Relaxed structures: Fm-3m PbTe(100) on Cmce Ta3I7(001)

5 cells of PbTe(100) on 1 of Ta3I7(001), with [031] along [1-10]; the film is strained by +4.0% and +0.3% in the plane and −0.1% along its normal. The learned potential PET-MAD placed the film on the substrate, for up to three pairs of terminations. DFT then relaxed up to 6 Å on each side of the interface, with the rest of the substrate held and the rest of the film rigid, and the same atoms of each slab alone.

The interface (56 I, 35 Pb, 24 Ta and 35 Te atoms), relaxed in r2SCAN+rVV10:
150
Lattice="10.5116 0 0 0.3796 10.5048 0 0 0 61.44" pbc="T T F"
I 1.857 9.152 6.584
I 9.625 6.599 6.775
I 0.45 2.342 6.913
I 8.55 10.258 6.912
Ta 10.327 8.824 8.576
Ta 1.569 0.478 8.676
Ta 9.437 1.113 9.017
I 4.07 9.453 9.682
I 1.393 6.817 9.77
I 2.848 2.674 9.873
I 8.09 7.811 9.932
I 6.852 1.134 10.143
I 9.53 3.704 10.12
Ta 1.444 9.395 10.858
Ta 0.562 1.659 11.275
Ta 9.217 9.992 11.267
I 4.076 6.673 12.891
I 2.313 0.276 12.97
I 10.531 8.203 12.97
I 1.293 4.109 13.092
I 6.738 9.361 13.092
I 5.086 2.951 13.214
I 7.759 5.529 13.214
I 9.142 1.42 13.293
Ta 3.782 4.746 14.917
Ta 6.012 6.897 14.917
Ta 6.51 4.149 15.322
I 1.784 6.363 16.065
I 4.468 8.952 16.065
I 2.645 2.551 16.241
I 8.246 7.953 16.241
I 6.423 1.553 16.417
I 9.107 4.142 16.417
Ta 4.381 6.356 17.16
Ta 4.88 3.608 17.565
Ta 7.109 5.759 17.565
I 1.749 9.085 19.19
I 3.132 4.976 19.268
I 5.805 7.554 19.268
I 4.153 1.143 19.39
I 9.599 6.396 19.39
I 0.36 2.302 19.512
I 8.578 10.228 19.512
I 6.815 3.832 19.591
Ta 1.664 0.506 21.216
Ta 10.325 8.86 21.216
Ta 9.447 1.104 21.621
I 1.357 6.805 22.364
I 4.042 9.394 22.364
I 2.8 2.701 22.54
I 8.091 7.804 22.54
I 6.85 1.11 22.716
I 9.534 3.7 22.716
Ta 1.444 9.401 23.459
Ta 0.566 1.644 23.864
Ta 9.227 9.999 23.864
I 4.076 6.673 25.488
I 2.313 0.276 25.567
I 10.531 8.203 25.567
I 1.293 4.109 25.689
I 6.738 9.361 25.689
I 5.086 2.951 25.811
I 7.759 5.529 25.811
I 9.142 1.42 25.89
Ta 3.787 4.753 27.525
Ta 6.003 6.889 27.527
Ta 6.528 4.118 27.886
I 1.767 6.387 28.644
I 4.475 8.97 28.67
I 2.651 2.576 28.856
I 8.282 7.942 28.917
I 6.444 1.564 29.025
I 9.123 4.192 29.068
Ta 4.337 6.392 29.772
Ta 7.007 5.739 30.081
Ta 4.892 3.622 30.18
I 3.101 4.997 31.871
I 5.879 7.604 31.862
I 4.15 1.314 31.988
I 6.927 3.895 32.139
Pb 4.029 1.27 35.33
Te 0.719 2.115 35.301
Te 9.261 6.292 35.28
Te 3.054 8.417 35.288
Te 7.328 10.501 35.292
Te 4.98 4.239 35.425
Pb 8.321 3.308 35.514
Pb 2.053 5.458 35.495
Pb 6.325 7.521 35.496
Pb 10.622 9.653 35.455
Pb 7.003 0.093 38.43
Pb 0.828 2.203 38.448
Pb 9.352 6.41 38.443
Pb 3.14 8.548 38.442
Te 3.845 1.074 38.54
Te 8.121 3.166 38.547
Pb 5.065 4.273 38.506
Te 1.88 5.275 38.538
Te 10.451 9.471 38.509
Te 6.168 7.373 38.553
Te 6.977 0.045 41.816
Pb 3.861 1.096 41.816
Te 0.746 2.146 41.816
Pb 8.142 3.197 41.816
Te 5.026 4.247 41.816
Pb 1.911 5.298 41.816
Te 9.307 6.348 41.816
Pb 6.191 7.399 41.816
Te 3.076 8.449 41.816
Pb 10.472 9.499 41.816
Pb 6.977 0.045 45.065
Te 3.861 1.096 45.065
Pb 0.746 2.146 45.065
Te 8.142 3.197 45.065
Pb 5.026 4.247 45.065
Te 1.911 5.298 45.065
Pb 9.307 6.348 45.065
Te 6.191 7.399 45.065
Pb 3.076 8.449 45.065
Te 10.472 9.499 45.065
Te 6.977 0.045 48.314
Pb 3.861 1.096 48.314
Te 0.746 2.146 48.314
Pb 8.142 3.197 48.314
Te 5.026 4.247 48.314
Pb 1.911 5.298 48.314
Te 9.307 6.348 48.314
Pb 6.191 7.399 48.314
Te 3.076 8.449 48.314
Pb 10.472 9.499 48.314
Te 3.86 1.083 51.632
Te 8.14 3.184 51.632
Te 1.909 5.285 51.632
Te 6.19 7.386 51.632
Te 10.47 9.487 51.632
Pb 6.988 0.047 51.728
Pb 0.757 2.148 51.728
Pb 5.037 4.249 51.728
Pb 9.318 6.35 51.728
Pb 3.087 8.451 51.728
Pb 3.863 1.099 54.681
Pb 8.143 3.2 54.681
Pb 1.912 5.301 54.681
Pb 6.193 7.402 54.681
Pb 10.473 9.503 54.681
Te 6.975 0.038 54.828
Te 0.744 2.139 54.828
Te 5.024 4.24 54.828
Te 9.305 6.341 54.828
Te 3.074 8.442 54.828

The strained slab of Fm-3m PbTe(100) alone (35 Pb and 35 Te atoms), relaxed in r2SCAN+rVV10:
70
Lattice="10.5116 0 0 0.3796 10.5048 0 0 0 33.6" pbc="T T F"
Te 0.684 2.077 7.045
Te 9.246 6.278 7.045
Te 3.015 8.376 7.048
Te 7.296 10.478 7.046
Te 4.963 4.177 7.051
Pb 3.967 1.223 7.172
Pb 8.248 3.324 7.176
Pb 2.016 5.423 7.175
Pb 6.298 7.524 7.177
Pb 10.581 9.628 7.177
Pb 6.983 0.05 10.163
Te 3.815 1.04 10.228
Pb 0.75 2.154 10.161
Te 8.09 3.141 10.229
Pb 5.029 4.256 10.165
Te 1.864 5.237 10.229
Pb 9.311 6.356 10.162
Te 6.144 7.343 10.23
Pb 3.084 8.456 10.163
Te 10.433 9.44 10.228
Te 6.98 0.062 13.542
Pb 3.864 1.112 13.542
Te 0.749 2.163 13.542
Pb 8.145 3.213 13.542
Te 5.029 4.264 13.542
Pb 1.913 5.314 13.542
Te 9.31 6.365 13.542
Pb 6.194 7.415 13.542
Te 3.079 8.466 13.542
Pb 10.475 9.516 13.542
Pb 6.98 0.062 16.792
Te 3.864 1.112 16.792
Pb 0.749 2.163 16.792
Te 8.145 3.213 16.792
Pb 5.029 4.264 16.792
Te 1.913 5.314 16.792
Pb 9.31 6.365 16.792
Te 6.194 7.415 16.792
Pb 3.079 8.466 16.792
Te 10.475 9.516 16.792
Te 6.98 0.062 20.041
Pb 3.864 1.112 20.041
Te 0.749 2.163 20.041
Pb 8.145 3.213 20.041
Te 5.029 4.264 20.041
Pb 1.913 5.314 20.041
Te 9.31 6.365 20.041
Pb 6.194 7.415 20.041
Te 3.079 8.466 20.041
Pb 10.475 9.516 20.041
Te 3.863 1.1 23.359
Te 8.143 3.201 23.359
Te 1.912 5.302 23.359
Te 6.193 7.403 23.359
Te 10.473 9.504 23.359
Pb 6.99 0.064 23.455
Pb 0.759 2.164 23.455
Pb 5.04 4.266 23.455
Pb 9.32 6.366 23.455
Pb 3.089 8.467 23.455
Pb 3.865 1.116 26.408
Pb 8.146 3.217 26.408
Pb 1.915 5.318 26.408
Pb 6.196 7.419 26.408
Pb 10.476 9.52 26.408
Te 6.978 0.055 26.555
Te 0.747 2.156 26.555
Te 5.027 4.257 26.555
Te 9.308 6.358 26.555
Te 3.077 8.459 26.555
